Relaxed structures: I41/amd Sn(110) on P6422 TaSi2(0001)

6 cells of Sn(110) on 4 of TaSi2(0001), with [1-10] along [1-100]; the film is strained by +0.0% and −0.2% in the plane and +0.2% along its normal. The learned potential PET-MAD placed the film on the substrate, for up to three pairs of terminations. DFT then relaxed up to 6 Å on each side of the interface, with the rest of the substrate held and the rest of the film rigid, and the same atoms of each slab alone.

The interface (Si48Sn36Ta24), relaxed in r2SCAN+rVV10:
108
Lattice="0 8.2571 0 -9.5344 0 0 0 0 38.4" pbc="T T F"
Si -5.927 0.728 7.376
Si -1.16 0.728 7.376
Si -5.995 3.403 7.376
Si -1.228 3.403 7.376
Si -8.311 4.857 7.376
Si -3.544 4.857 7.376
Si -8.379 7.532 7.376
Si -3.612 7.532 7.376
Ta -8.341 2.064 7.484
Ta -3.574 2.064 7.484
Ta -5.958 6.193 7.484
Ta -1.191 6.193 7.484
Ta -7.152 0 9.576
Ta -2.385 0 9.576
Si -4.768 1.307 9.58
Si -0.001 1.307 9.58
Si -7.148 2.818 9.58
Si -2.38 2.818 9.58
Ta -4.768 4.128 9.576
Ta -0.001 4.128 9.576
Si -7.152 5.436 9.58
Si -2.385 5.436 9.58
Si -9.531 6.946 9.58
Si -4.764 6.946 9.58
Si -8.395 0.665 11.747
Si -3.627 0.665 11.747
Ta -5.959 2.064 11.743
Ta -1.192 2.064 11.743
Si -8.292 3.466 11.745
Si -3.525 3.466 11.745
Si -6.011 4.794 11.747
Si -1.244 4.794 11.747
Ta -8.343 6.193 11.743
Ta -3.576 6.193 11.743
Si -5.908 7.595 11.745
Si -1.141 7.595 11.745
Si -5.897 0.66 13.938
Si -1.125 0.663 13.937
Ta -8.343 2.066 13.93
Ta -3.579 2.066 13.938
Si -6.03 3.465 13.936
Si -1.255 3.471 13.932
Si -8.28 4.788 13.932
Si -3.505 4.794 13.937
Ta -5.956 6.194 13.937
Ta -1.192 6.194 13.929
Si -8.411 7.596 13.936
Si -3.637 7.6 13.938
Ta -2.381 0.012 16.098
Si -9.529 1.302 16.143
Si -4.771 1.312 16.148
Si -2.38 2.833 16.13
Ta -4.768 4.131 16.085
Ta 0 4.131 16.087
Si -7.155 5.428 16.13
Si -4.764 6.951 16.145
Si -0.008 6.96 16.143
Ta -7.155 8.25 16.095
Si -7.17 2.822 16.152
Si -2.365 5.439 16.151
Ta -5.976 2.053 18.268
Ta -1.208 2.075 18.261
Si -3.51 3.571 18.319
Si -6.022 4.694 18.324
Ta -8.324 6.189 18.258
Ta -3.563 6.208 18.264
Si -3.614 0.592 18.372
Si -8.391 0.704 18.365
Si -8.347 3.432 18.406
Si -1.189 4.828 18.406
Si -1.144 7.557 18.372
Si -5.925 7.667 18.366
Sn -3.764 2.154 20.513
Sn -5.782 6.12 20.516
Sn -7.022 1.877 20.879
Sn -0.549 2.118 20.944
Sn -9.023 6.082 20.927
Sn -2.509 6.365 20.866
Sn -4.857 0.024 22.795
Sn -6.369 4.074 22.846
Sn -3.276 4.212 22.848
Sn -1.612 0.102 22.894
Sn -8.095 8.165 22.88
Sn -0.081 4.125 22.996
Sn -8.704 2.055 24.93
Sn -2.454 2.127 24.931
Sn -7.164 6.172 24.929
Sn -0.891 6.24 24.931
Sn -5.566 2.056 24.965
Sn -4.05 6.242 24.958
Sn -6.417 0.027 27.001
Sn -3.238 0.027 27.001
Sn -0.06 0.027 27.001
Sn -8.006 4.155 27.001
Sn -4.827 4.155 27.001
Sn -1.649 4.155 27.001
Sn -7.211 2.091 29.137
Sn -4.033 2.091 29.137
Sn -0.855 2.091 29.137
Sn -8.8 6.22 29.137
Sn -5.622 6.22 29.137
Sn -2.444 6.22 29.137
Sn -7.999 0.024 31.128
Sn -4.821 0.024 31.128
Sn -1.643 0.024 31.128
Sn -6.41 4.153 31.128
Sn -3.232 4.153 31.128
Sn -0.054 4.153 31.128

The strained slab of I41/amd Sn(110) alone (Sn36), relaxed in r2SCAN+rVV10:
36
Lattice="0 8.2571 0 -9.5344 0 0 0 0 24" pbc="T T F"
Sn -6.578 1.712 6.843
Sn -3.4 1.712 6.843
Sn -0.222 1.711 6.842
Sn -8.168 5.84 6.843
Sn -4.989 5.839 6.843
Sn -1.811 5.84 6.844
Sn -6.535 3.938 8.804
Sn -3.357 3.938 8.804
Sn -0.179 3.937 8.803
Sn -8.124 8.066 8.804
Sn -4.946 8.066 8.803
Sn -1.768 8.067 8.804
Sn -8.296 1.968 10.981
Sn -5.118 1.968 10.981
Sn -1.94 1.968 10.981
Sn -6.707 6.096 10.981
Sn -3.529 6.096 10.981
Sn -0.35 6.096 10.981
Sn -6.423 0.04 13.005
Sn -3.245 0.04 13.005
Sn -0.067 0.04 13.005
Sn -8.012 4.168 13.005
Sn -4.834 4.168 13.005
Sn -1.656 4.168 13.005
Sn -7.217 2.104 15.142
Sn -4.039 2.104 15.142
Sn -0.861 2.104 15.142
Sn -8.806 6.232 15.142
Sn -5.628 6.232 15.142
Sn -2.45 6.232 15.142
Sn -8.005 0.037 17.133
Sn -4.827 0.037 17.133
Sn -1.649 0.037 17.133
Sn -6.416 4.166 17.133
Sn -3.238 4.166 17.133
Sn -0.06 4.166 17.133
